Relaxed surfaces of Al2ZnGeN4 (Pmn21)

Miller indices refer to the conventional cell with roughly a = 6.3 Å, b = 5.4 Å, c = 5.1 Å. A slab's termination, or an adsorbate's site, needn't be the most stable one. Unless it was free, the lattice is the bulk crystal's, which may come from another functional.

A (010) slab (12 Al, 6 Ge, 24 N and 6 Zn atoms), relaxed in r2SCAN+rVV10 with the first 22 atoms held:
48
Lattice="5.0891 0 0 0 6.3074 0 0 0 28.401" pbc="T T F"
Ge 2.538 0 10.574
N 0.494 3.154 10.645
Zn 2.545 3.154 10.603
Zn 0 0 12.405
N 3.039 0 12.363
Ge 5.083 3.154 12.434
N 3.22 3.154 12.534
Al 2.545 1.574 13.299
N 0.659 1.678 13.34
N 0.659 4.629 13.34
Al 2.545 4.733 13.299
N 3.204 1.475 15.061
Al 0.001 1.579 15.102
Al 0.001 4.728 15.102
N 3.204 4.832 15.061
N 0.675 0 15.867
Ge 2.538 0 15.967
N 0.494 3.154 16.038
Zn 2.545 3.154 15.996
Zn 0 0 17.798
N 3.039 0 17.756
Ge 5.083 3.154 17.827
N 3.034 0 6.982
Zn 4.905 0 7.18
N 3.22 3.154 7.195
Ge 4.957 3.154 7.354
Al 2.562 1.513 7.827
Al 2.562 4.794 7.827
N 0.671 1.655 7.946
N 0.671 4.652 7.946
N 3.187 1.486 9.678
N 3.187 4.821 9.678
Al 5.064 1.569 9.754
Al 5.064 4.739 9.754
N 0.671 0 10.48
N 3.215 3.154 17.921
Al 2.519 1.585 18.647
Al 2.519 4.722 18.647
N 0.642 1.667 18.723
N 0.642 4.64 18.723
N 3.216 1.498 20.455
N 3.216 4.809 20.455
Al 0.017 1.641 20.574
Al 0.017 4.667 20.574
Ge 2.413 0 21.047
N 0.676 0 21.206
Zn 2.36 3.154 21.221
N 0.49 3.154 21.42

A (110) slab (20 Al, 10 Ge, 40 N and 10 Zn atoms), relaxed in r2SCAN+rVV10 with the first 32 atoms held:
80
Lattice="5.0891 0 0 0 8.2987 0 0 0 33.7551" pbc="T T F"
N 0.675 2.835 13.02
Ge 2.538 2.9 13.096
N 3.204 1.19 13.367
Al 0.001 1.138 13.465
Al 2.545 5.868 14.145
N 0.659 5.973 14.108
Zn 0 4.09 14.488
N 3.039 4.063 14.456
N 0.494 0.549 15.2
Zn 2.545 0.522 15.168
N 3.204 6.938 15.548
Al 0.001 7.043 15.511
Al 2.545 3.475 16.191
N 0.659 3.422 16.289
Ge 5.083 1.712 16.56
N 3.22 1.777 16.636
N 0.675 6.34 17.119
Ge 2.538 6.405 17.195
N 3.204 4.695 17.466
Al 0.001 4.642 17.564
Al 2.545 1.074 18.244
N 0.659 1.179 18.207
Zn 0 7.595 18.587
N 3.039 7.568 18.555
Zn 2.545 4.027 19.267
N 0.494 4.054 19.299
N 3.204 2.144 19.647
Al 0.001 2.249 19.61
Al 2.545 6.979 20.29
N 0.659 6.927 20.388
Ge 5.083 5.217 20.659
N 3.22 5.282 20.735
N 0.541 1.818 7.02
Zn 2.439 1.673 7.133
N 3.226 8.227 7.344
Al 4.977 0.221 7.512
N 0.678 4.715 8.095
Ge 0.034 3.014 8.287
Al 2.45 4.673 8.287
N 3.247 3.045 8.418
N 0.685 7.608 8.906
Ge 2.547 7.687 8.936
Al 0.007 5.918 9.326
N 3.216 5.985 9.277
N 0.664 2.47 10.004
Al 2.549 2.326 10.061
N 3.039 0.53 10.357
Zn 0.007 0.594 10.402
N 0.493 5.349 11.093
Zn 2.54 5.321 11.11
N 3.207 3.43 11.443
Al 0.009 3.535 11.399
Al 2.546 8.266 12.089
N 0.66 8.213 12.193
Ge 5.085 6.504 12.457
N 3.222 6.571 12.542
N 0.678 1.546 21.213
Ge 2.541 1.613 21.298
N 3.205 8.202 21.562
Al 0.001 8.15 21.666
N 0.662 4.687 22.312
Al 2.554 4.582 22.356
Zn 5.084 2.796 22.645
N 3.038 2.768 22.662
Zn 2.552 7.523 23.353
N 0.495 7.587 23.398
Al 0.004 5.791 23.694
N 3.209 5.647 23.751
Al 2.552 2.199 24.429
N 0.672 2.132 24.478
Ge 0.002 0.43 24.819
N 3.23 0.509 24.849
N 0.702 5.072 25.337
Al 4.995 3.444 25.468
Ge 2.579 5.103 25.468
N 3.222 3.402 25.66
Al 2.433 7.896 26.243
N 0.682 8.189 26.411
Zn 4.983 6.444 26.622
N 3.085 6.299 26.735
